Relaxed structures from a DFT study of Pd on Ru's site at the prismatic ⟨a⟩ edge dislocation in Ru (P63/mmc)

They can include metastable forms and reference structures, such as a clean host or a free molecule. Learned potentials proposed many of the starting structures, and made any amorphous part.

The defect in the dipole's cell (PdRu647), relaxed in PBEsol with the first 424 atoms held:
648
Lattice="36.5623 0 0 1.2785 27.9945 0 0 0 8.4954" pbc="T T T"
Ru 19.19 1.385 0.001
Ru 16.396 1.511 0.001
Ru 13.59 1.647 0.001
Ru 35.95 1.571 0.001
Ru 2.203 1.706 0.001
Ru 5.069 1.844 0.001
Ru 10.767 1.772 0.001
Ru 7.897 1.909 0.001
Ru 20.654 3.629 0.001
Ru 23.401 3.554 0.001
Ru 17.89 3.741 0.001
Ru 31.65 3.666 0.001
Ru 34.426 3.784 0.001
Ru 0.657 3.914 0.001
Ru 15.121 3.865 0.001
Ru 12.313 3.998 0.001
Ru 3.474 4.056 0.001
Ru 9.509 4.143 0.001
Ru 6.395 4.243 0.001
Ru 22.066 5.915 0.001
Ru 24.777 5.869 0.001
Ru 27.488 5.876 0.001
Ru 30.207 5.932 0.001
Ru 19.352 6 0.001
Ru 32.933 6.026 0.001
Ru 16.627 6.112 0.001
Ru 35.669 6.143 0.001
Ru 13.882 6.231 0.001
Ru 1.887 6.271 0.001
Ru 4.671 6.44 0
Ru 8.126 6.424 0.002
Ru 11.076 6.373 0.001
Ru 23.445 8.224 0.001
Ru 26.122 8.202 0.002
Ru 28.802 8.229 0.001
Ru 20.774 8.295 0.001
Ru 31.477 8.304 0.001
Ru 18.115 8.397 0.001
Ru 34.137 8.417 0.001
Ru 15.479 8.521 0.001
Ru 36.764 8.554 0.001
Ru 2.775 8.739 0.001
Ru 12.884 8.674 0.001
Ru 5.314 8.927 0
Ru 10.343 8.872 0.001
Ru 7.816 8.973 0
Ru 24.787 10.545 0.002
Ru 27.44 10.544 0.001
Ru 22.142 10.601 0.001
Ru 30.089 10.6 0.002
Ru 19.509 10.702 0.001
Ru 32.725 10.705 0.001
Ru 16.89 10.828 0.001
Ru 35.343 10.842 0.001
Ru 1.378 11.002 0.001
Ru 14.286 10.968 0.001
Ru 11.699 11.111 0
Ru 3.963 11.15 0
Ru 9.12 11.232 0
Ru 6.54 11.268 0
Ru 20.863 13.015 0.002
Ru 18.256 13.143 0.001
Ru 15.657 13.281 0.001
Ru 36.562 13.297 0.001
Ru 2.6 13.446 0.001
Ru 13.059 13.422 0.001
Ru 10.453 13.534 0
Ru 5.211 13.555 0
Ru 7.834 13.588 0
Ru 19.609 15.453 0.001
Ru 17.01 15.596 0.001
Ru 14.404 15.726 0.001
Ru 3.868 15.844 0.001
Ru 11.784 15.834 0.001
Ru 6.508 15.903 0
Ru 9.151 15.898 0
Ru 18.384 17.911 0.001
Ru 15.769 18.034 0.001
Ru 2.503 18.141 0.001
Ru 13.133 18.141 0.001
Ru 5.159 18.216 0.001
Ru 7.822 18.243 0
Ru 10.483 18.217 0.001
Ru 17.189 20.329 0.001
Ru 14.523 20.439 0.001
Ru 3.776 20.514 0.001
Ru 11.845 20.524 0.001
Ru 6.469 20.566 0.001
Ru 9.158 20.57 0.001
Ru 15.982 22.708 0.001
Ru 13.249 22.813 0.001
Ru 5.077 22.868 0.001
Ru 7.804 22.904 0.001
Ru 10.526 22.884 0.001
Ru 17.467 24.945 0.001
Ru 3.651 25.136 0.001
Ru 14.694 25.067 0.001
Ru 6.417 25.216 0.001
Ru 9.171 25.229 0.001
Ru 11.925 25.176 0.001
Ru 18.981 27.157 0.001
Ru 16.175 27.292 0.001
Ru 2.173 27.36 0.001
Ru 13.38 27.418 0.001
Ru 4.981 27.483 0.001
Ru 10.567 27.534 0.001
Ru 7.786 27.562 0.001
Ru 17.763 0.703 2.125
Ru 14.957 0.839 2.125
Ru 0.827 0.902 2.125
Ru 3.659 1.037 2.125
Ru 12.157 0.965 2.125
Ru 6.496 1.134 2.125
Ru 9.307 1.102 2.125
Ru 22.014 2.82 2.125
Ru 19.245 2.928 2.125
Ru 16.472 3.05 2.125
Ru 33.07 2.978 2.125
Ru 35.86 3.106 2.125
Ru 2.108 3.243 2.125
Ru 13.678 3.187 2.125
Ru 10.872 3.315 2.124
Ru 4.968 3.399 2.125
Ru 7.934 3.515 2.124
Ru 23.413 5.112 2.125
Ru 26.134 5.093 2.125
Ru 28.861 5.13 2.125
Ru 20.689 5.183 2.125
Ru 31.595 5.213 2.125
Ru 17.957 5.288 2.125
Ru 34.339 5.323 2.125
Ru 0.541 5.446 2.125
Ru 15.217 5.404 2.125
Ru 12.43 5.527 2.125
Ru 3.346 5.568 2.125
Ru 6.318 5.638 2.125
Ru 9.603 5.611 2.124
Ru 24.779 7.427 2.125
Ru 27.469 7.432 2.125
Ru 22.092 7.472 2.125
Ru 30.161 7.484 2.125
Ru 19.414 7.556 2.125
Ru 32.845 7.577 2.125
Ru 16.748 7.666 2.125
Ru 35.508 7.695 2.125
Ru 1.57 7.84 2.125
Ru 14.112 7.795 2.125
Ru 4.108 8.04 2.125
Ru 6.596 8.019 2.122
Ru 11.534 7.96 2.124
Ru 9.025 8.075 2.125
Ru 23.453 9.779 2.125
Ru 26.115 9.755 2.125
Ru 28.778 9.782 2.125
Ru 20.803 9.855 2.125
Ru 31.433 9.858 2.125
Ru 18.169 9.961 2.125
Ru 34.069 9.974 2.125
Ru 15.552 10.085 2.125
Ru 36.681 10.11 2.125
Ru 12.957 10.219 2.124
Ru 2.706 10.267 2.124
Ru 5.28 10.43 2.124
Ru 10.38 10.374 2.124
Ru 7.823 10.495 2.124
Ru 22.152 12.162 2.125
Ru 19.533 12.269 2.125
Ru 16.926 12.399 2.125
Ru 35.298 12.409 2.125
Ru 14.328 12.541 2.125
Ru 1.331 12.571 2.125
Ru 3.927 12.704 2.124
Ru 11.735 12.678 2.124
Ru 6.529 12.803 2.124
Ru 9.135 12.777 2.124
Ru 20.877 14.573 2.125
Ru 18.28 14.714 2.125
Ru 15.679 14.852 2.125
Ru 2.579 14.997 2.124
Ru 13.073 14.981 2.124
Ru 5.198 15.096 2.124
Ru 7.83 15.126 2.124
Ru 10.457 15.081 2.124
Ru 17.046 17.167 2.125
Ru 14.427 17.294 2.125
Ru 3.847 17.399 2.124
Ru 11.796 17.395 2.124
Ru 6.497 17.454 2.124
Ru 9.149 17.451 2.124
Ru 18.457 19.474 2.125
Ru 15.822 19.598 2.125
Ru 13.163 19.7 2.124
Ru 5.136 19.769 2.124
Ru 7.815 19.795 2.124
Ru 10.493 19.772 2.124
Ru 17.312 21.883 2.125
Ru 14.585 21.995 2.125
Ru 3.73 22.066 2.125
Ru 6.45 22.121 2.124
Ru 9.16 22.127 2.124
Ru 11.872 22.081 2.124
Ru 16.049 24.255 2.125
Ru 5.052 24.422 2.124
Ru 10.537 24.442 2.125
Ru 13.284 24.367 2.125
Ru 7.796 24.463 2.124
Ru 17.544 26.485 2.125
Ru 14.748 26.611 2.125
Ru 3.606 26.682 2.125
Ru 11.949 26.733 2.125
Ru 6.4 26.777 2.125
Ru 9.174 26.795 2.124
Ru 19.19 1.385 4.249
Ru 16.396 1.511 4.249
Ru 13.59 1.647 4.249
Ru 35.95 1.571 4.249
Ru 2.203 1.706 4.249
Ru 5.069 1.844 4.248
Ru 10.767 1.772 4.249
Ru 7.897 1.909 4.248
Ru 20.654 3.629 4.249
Ru 23.401 3.554 4.249
Ru 17.89 3.741 4.249
Ru 31.65 3.666 4.249
Ru 34.426 3.784 4.249
Ru 0.657 3.914 4.249
Ru 15.121 3.864 4.249
Ru 12.313 3.998 4.249
Ru 3.474 4.056 4.248
Ru 9.509 4.143 4.249
Ru 6.395 4.243 4.249
Ru 22.066 5.915 4.249
Ru 24.777 5.869 4.249
Ru 27.488 5.876 4.249
Ru 30.207 5.932 4.249
Ru 19.352 6 4.249
Ru 32.933 6.026 4.249
Ru 16.627 6.112 4.249
Ru 35.669 6.143 4.249
Ru 13.882 6.231 4.248
Ru 1.887 6.271 4.248
Ru 4.671 6.439 4.248
Ru 8.126 6.424 4.25
Ru 11.076 6.373 4.249
Ru 23.445 8.224 4.249
Ru 26.122 8.202 4.249
Ru 28.802 8.229 4.249
Ru 20.774 8.295 4.249
Ru 31.477 8.304 4.249
Ru 18.115 8.397 4.249
Ru 34.137 8.417 4.249
Ru 15.479 8.521 4.249
Ru 36.764 8.554 4.249
Ru 2.775 8.739 4.248
Ru 12.884 8.674 4.248
Ru 5.314 8.927 4.248
Ru 10.343 8.872 4.249
Ru 7.816 8.973 4.247
Ru 24.787 10.545 4.249
Ru 27.44 10.544 4.249
Ru 22.142 10.601 4.249
Ru 30.089 10.6 4.249
Ru 19.509 10.702 4.249
Ru 32.725 10.705 4.249
Ru 16.89 10.828 4.249
Ru 35.343 10.842 4.249
Ru 1.378 11.002 4.248
Ru 14.286 10.968 4.249
Ru 11.699 11.111 4.248
Ru 3.963 11.15 4.248
Ru 9.12 11.232 4.248
Ru 6.54 11.268 4.248
Ru 20.863 13.015 4.249
Ru 18.256 13.143 4.249
Ru 15.657 13.281 4.249
Ru 36.562 13.297 4.249
Ru 2.6 13.446 4.248
Ru 13.059 13.422 4.248
Ru 10.453 13.534 4.248
Ru 5.211 13.555 4.248
Ru 7.834 13.588 4.248
Ru 19.609 15.453 4.249
Ru 17.01 15.596 4.249
Ru 14.404 15.726 4.248
Ru 3.868 15.844 4.248
Ru 11.784 15.834 4.248
Ru 6.508 15.903 4.248
Ru 9.151 15.898 4.248
Ru 18.384 17.911 4.249
Ru 15.769 18.034 4.249
Ru 2.503 18.141 4.248
Ru 13.133 18.141 4.248
Ru 5.159 18.216 4.248
Ru 7.822 18.243 4.248
Ru 10.483 18.217 4.248
Ru 17.189 20.329 4.249
Ru 14.523 20.439 4.248
Ru 3.776 20.514 4.248
Ru 11.845 20.524 4.248
Ru 6.469 20.566 4.248
Ru 9.158 20.57 4.248
Ru 15.982 22.708 4.249
Ru 13.249 22.813 4.248
Ru 5.077 22.868 4.248
Ru 7.804 22.904 4.248
Ru 10.526 22.884 4.248
Ru 17.467 24.945 4.249
Ru 3.651 25.136 4.249
Ru 14.694 25.067 4.249
Ru 6.417 25.216 4.248
Ru 9.171 25.229 4.248
Ru 11.925 25.176 4.248
Ru 18.981 27.157 4.249
Ru 16.175 27.292 4.249
Ru 2.173 27.36 4.249
Ru 13.38 27.418 4.249
Ru 4.981 27.483 4.249
Ru 10.567 27.534 4.248
Ru 7.786 27.562 4.248
Ru 17.763 0.703 6.373
Ru 14.957 0.839 6.372
Ru 0.827 0.902 6.372
Ru 3.659 1.037 6.372
Ru 12.157 0.965 6.373
Ru 6.496 1.134 6.372
Ru 9.307 1.102 6.372
Ru 22.014 2.82 6.373
Ru 19.245 2.928 6.373
Ru 16.472 3.05 6.373
Ru 33.07 2.978 6.373
Ru 35.86 3.106 6.372
Ru 2.108 3.243 6.372
Ru 13.678 3.187 6.373
Ru 10.872 3.315 6.372
Ru 4.968 3.399 6.372
Ru 7.934 3.515 6.372
Ru 23.413 5.112 6.373
Ru 26.134 5.093 6.373
Ru 28.861 5.13 6.373
Ru 20.689 5.183 6.373
Ru 31.595 5.213 6.373
Ru 17.957 5.288 6.373
Ru 34.339 5.323 6.372
Ru 0.541 5.446 6.372
Ru 15.217 5.404 6.373
Ru 12.43 5.527 6.373
Ru 3.346 5.568 6.373
Ru 6.318 5.638 6.373
Ru 9.602 5.611 6.372
Ru 24.779 7.427 6.373
Ru 27.469 7.432 6.373
Ru 22.092 7.472 6.373
Ru 30.161 7.484 6.373
Ru 19.414 7.556 6.373
Ru 32.845 7.577 6.372
Ru 16.748 7.666 6.373
Ru 35.508 7.695 6.373
Ru 1.57 7.84 6.373
Ru 14.112 7.795 6.372
Ru 4.108 8.04 6.372
Ru 6.596 8.019 6.37
Ru 11.534 7.96 6.372
Ru 9.025 8.075 6.372
Ru 23.453 9.779 6.373
Ru 26.115 9.755 6.373
Ru 28.778 9.782 6.373
Ru 20.803 9.855 6.373
Ru 31.433 9.858 6.373
Ru 18.169 9.961 6.373
Ru 34.069 9.974 6.373
Ru 15.552 10.085 6.372
Ru 36.681 10.11 6.372
Ru 12.957 10.219 6.372
Ru 2.706 10.267 6.372
Ru 5.28 10.43 6.371
Ru 10.38 10.374 6.372
Ru 7.823 10.495 6.371
Ru 22.152 12.162 6.373
Ru 19.533 12.269 6.373
Ru 16.926 12.399 6.372
Ru 35.298 12.409 6.372
Ru 14.328 12.541 6.372
Ru 1.331 12.571 6.372
Ru 3.927 12.704 6.372
Ru 11.735 12.678 6.372
Ru 6.529 12.803 6.371
Ru 9.135 12.777 6.371
Ru 20.877 14.573 6.373
Ru 18.28 14.714 6.372
Ru 15.679 14.852 6.372
Ru 2.579 14.997 6.372
Ru 13.073 14.981 6.372
Ru 5.198 15.096 6.371
Ru 7.83 15.126 6.372
Ru 10.457 15.081 6.371
Ru 17.046 17.167 6.372
Ru 14.427 17.294 6.372
Ru 3.847 17.399 6.372
Ru 11.796 17.395 6.372
Ru 6.497 17.454 6.372
Ru 9.149 17.451 6.372
Ru 18.457 19.474 6.373
Ru 15.822 19.598 6.372
Ru 13.163 19.7 6.372
Ru 5.136 19.769 6.372
Ru 7.815 19.795 6.372
Ru 10.493 19.772 6.372
Ru 17.312 21.883 6.372
Ru 14.585 21.995 6.372
Ru 3.73 22.066 6.372
Ru 6.45 22.121 6.372
Ru 9.16 22.127 6.372
Ru 11.872 22.081 6.372
Ru 16.049 24.255 6.372
Ru 5.052 24.422 6.372
Ru 10.537 24.442 6.372
Ru 13.284 24.367 6.372
Ru 7.796 24.463 6.372
Ru 17.544 26.485 6.372
Ru 14.748 26.611 6.372
Ru 3.606 26.682 6.372
Ru 11.949 26.733 6.372
Ru 6.4 26.777 6.372
Ru 9.174 26.795 6.372
Ru 24.764 1.202 0.002
Ru 27.535 1.216 0.002
Ru 21.976 1.274 0.001
Ru 30.326 1.305 0.002
Ru 33.135 1.438 0.001
Ru 26.143 3.534 0.001
Ru 28.888 3.573 0.002
Ru 23.479 12.918 0.002
Ru 26.106 12.871 0.001
Ru 28.739 12.9 0.002
Ru 31.359 12.998 0.001
Ru 33.965 13.136 0.001
Ru 24.804 15.225 0.002
Ru 27.411 15.194 0.003
Ru 22.203 15.319 0.001
Ru 30.015 15.285 0.002
Ru 32.61 15.425 0.002
Ru 35.203 15.585 0.001
Ru 1.248 15.731 0.001
Ru 26.127 17.511 0.001
Ru 23.563 17.628 0.002
Ru 31.238 17.722 0.001
Ru 20.984 17.778 0.002
Ru 33.825 17.881 0
Ru 36.433 18.024 0.001
Ru 24.928 19.901 0.004
Ru 22.416 20.047 0.002
Ru 27.374 19.991 0.001
Ru 32.385 20.144 -0.001
Ru 19.828 20.2 0.002
Ru 1.095 20.422 0.002
Ru 24.326 22.384 -0.001
Ru 21.493 22.473 0.002
Ru 18.719 22.591 0.001
Ru 36.163 22.674 0.002
Ru 2.343 22.786 0.001
Ru 28.944 24.53 0.007
Ru 23.062 24.685 0.002
Ru 20.248 24.813 0.001
Ru 34.641 24.888 0.002
Ru 37.429 25.021 0.001
Ru 24.607 26.922 0.002
Ru 27.44 26.856 0.001
Ru 30.255 26.942 0.001
Ru 21.774 27.033 0.001
Ru 33.104 27.087 0.003
Ru 35.918 27.227 0.001
Ru 26.152 0.431 2.125
Ru 23.354 0.482 2.125
Ru 28.945 0.501 2.125
Ru 20.555 0.581 2.125
Ru 31.765 0.634 2.125
Ru 34.574 0.769 2.125
Ru 24.771 2.768 2.125
Ru 27.522 2.78 2.125
Ru 30.286 2.856 2.125
Ru 24.786 12.101 2.125
Ru 27.429 12.095 2.125
Ru 30.069 12.154 2.125
Ru 32.692 12.264 2.125
Ru 26.104 14.409 2.126
Ru 28.73 14.439 2.126
Ru 23.486 14.465 2.125
Ru 31.341 14.546 2.125
Ru 33.94 14.697 2.125
Ru 36.537 14.858 2.125
Ru 27.411 16.733 2.126
Ru 24.828 16.773 2.126
Ru 29.983 16.834 2.126
Ru 22.244 16.888 2.125
Ru 19.654 17.029 2.125
Ru 32.563 16.998 2.125
Ru 35.162 17.148 2.125
Ru 1.214 17.294 2.125
Ru 26.148 19.02 2.126
Ru 23.609 19.137 2.125
Ru 28.653 19.053 2.126
Ru 31.182 19.242 2.125
Ru 21.062 19.326 2.125
Ru 33.751 19.434 2.125
Ru 36.368 19.583 2.125
Ru 2.461 19.694 2.125
Ru 25.698 21.532 2.124
Ru 22.854 21.641 2.125
Pd 29.067 21.628 2.124
Ru 32.106 21.69 2.126
Ru 20.048 21.763 2.125
Ru 34.815 21.859 2.125
Ru 1.009 21.97 2.125
Ru 27.36 23.805 2.124
Ru 24.426 23.871 2.125
Ru 30.504 23.912 2.125
Ru 21.607 24.002 2.125
Ru 18.815 24.13 2.125
Ru 33.265 24.085 2.125
Ru 36.079 24.212 2.125
Ru 2.287 24.333 2.125
Ru 26.01 26.114 2.125
Ru 28.864 26.117 2.125
Ru 23.158 26.234 2.125
Ru 31.707 26.275 2.125
Ru 20.343 26.351 2.125
Ru 34.552 26.422 2.125
Ru 37.358 26.559 2.125
Ru 24.765 1.202 4.248
Ru 27.535 1.216 4.249
Ru 21.976 1.274 4.249
Ru 30.327 1.305 4.248
Ru 33.135 1.438 4.249
Ru 26.143 3.534 4.249
Ru 28.888 3.573 4.249
Ru 23.479 12.918 4.249
Ru 26.106 12.871 4.249
Ru 28.739 12.9 4.25
Ru 31.359 12.997 4.25
Ru 33.965 13.136 4.249
Ru 24.804 15.225 4.249
Ru 27.411 15.194 4.248
Ru 22.203 15.319 4.249
Ru 30.015 15.285 4.249
Ru 32.61 15.425 4.249
Ru 35.203 15.585 4.249
Ru 1.248 15.731 4.248
Ru 23.563 17.628 4.249
Ru 20.984 17.778 4.249
Ru 33.825 17.881 4.25
Ru 36.433 18.024 4.248
Ru 24.928 19.901 4.247
Ru 22.416 20.047 4.249
Ru 19.828 20.2 4.248
Ru 1.095 20.422 4.248
Ru 21.493 22.473 4.248
Ru 18.719 22.59 4.249
Ru 36.163 22.674 4.248
Ru 2.343 22.786 4.249
Ru 28.945 24.531 4.242
Ru 23.062 24.685 4.248
Ru 20.248 24.813 4.249
Ru 34.641 24.888 4.248
Ru 37.429 25.021 4.249
Ru 24.607 26.922 4.248
Ru 27.44 26.856 4.249
Ru 30.255 26.942 4.25
Ru 21.774 27.034 4.249
Ru 33.104 27.087 4.247
Ru 35.918 27.227 4.249
Ru 26.127 17.511 4.251
Ru 28.67 17.553 4.254
Ru 31.238 17.722 4.25
Ru 27.373 19.991 4.253
Ru 29.848 19.969 4.273
Ru 32.385 20.144 4.251
Ru 34.997 20.301 4.252
Ru 24.326 22.384 4.251
Ru 27.407 22.398 4.257
Ru 30.619 22.397 4.27
Ru 33.392 22.55 4.254
Ru 25.902 24.548 4.26
Ru 31.818 24.751 4.253
Ru 26.154 0.432 6.373
Ru 23.355 0.479 6.373
Ru 28.944 0.503 6.373
Ru 20.555 0.581 6.372
Ru 31.763 0.632 6.373
Ru 34.574 0.769 6.373
Ru 24.77 2.768 6.373
Ru 27.523 2.78 6.373
Ru 30.286 2.856 6.373
Ru 24.786 12.1 6.373
Ru 27.429 12.094 6.373
Ru 30.069 12.153 6.373
Ru 32.692 12.264 6.373
Ru 26.104 14.409 6.373
Ru 28.729 14.44 6.373
Ru 23.485 14.465 6.373
Ru 31.34 14.547 6.373
Ru 33.94 14.696 6.373
Ru 36.537 14.857 6.373
Ru 27.405 16.726 6.373
Ru 24.824 16.772 6.373
Ru 29.983 16.836 6.373
Ru 22.243 16.888 6.373
Ru 19.653 17.029 6.373
Ru 32.565 16.991 6.373
Ru 35.163 17.15 6.373
Ru 1.214 17.293 6.372
Ru 26.137 19.021 6.373
Ru 23.605 19.134 6.373
Ru 28.635 19.062 6.373
Ru 31.178 19.243 6.373
Ru 21.06 19.326 6.373
Ru 33.747 19.435 6.373
Ru 36.369 19.581 6.373
Ru 2.462 19.694 6.372
Ru 25.732 21.543 6.372
Ru 22.852 21.634 6.373
Ru 29.158 21.585 6.374
Ru 32.066 21.703 6.373
Ru 20.048 21.763 6.373
Ru 34.828 21.857 6.373
Ru 1.007 21.971 6.373
Ru 27.414 23.779 6.372
Ru 24.413 23.868 6.372
Ru 30.476 23.914 6.373
Ru 21.611 24.002 6.372
Ru 18.814 24.13 6.372
Ru 33.269 24.085 6.373
Ru 36.077 24.212 6.373
Ru 2.288 24.333 6.372
Ru 26.011 26.122 6.372
Ru 28.861 26.117 6.373
Ru 23.159 26.232 6.373
Ru 31.716 26.285 6.373
Ru 20.343 26.35 6.372
Ru 34.549 26.422 6.373
Ru 37.359 26.558 6.373
Ru 28.67 17.553 8.493
Ru 29.848 19.968 8.473
Ru 34.997 20.301 8.494
Ru 27.406 22.398 8.486
Ru 30.62 22.397 8.475
Ru 33.392 22.55 8.492
Ru 25.902 24.549 8.486
Ru 31.818 24.751 8.493
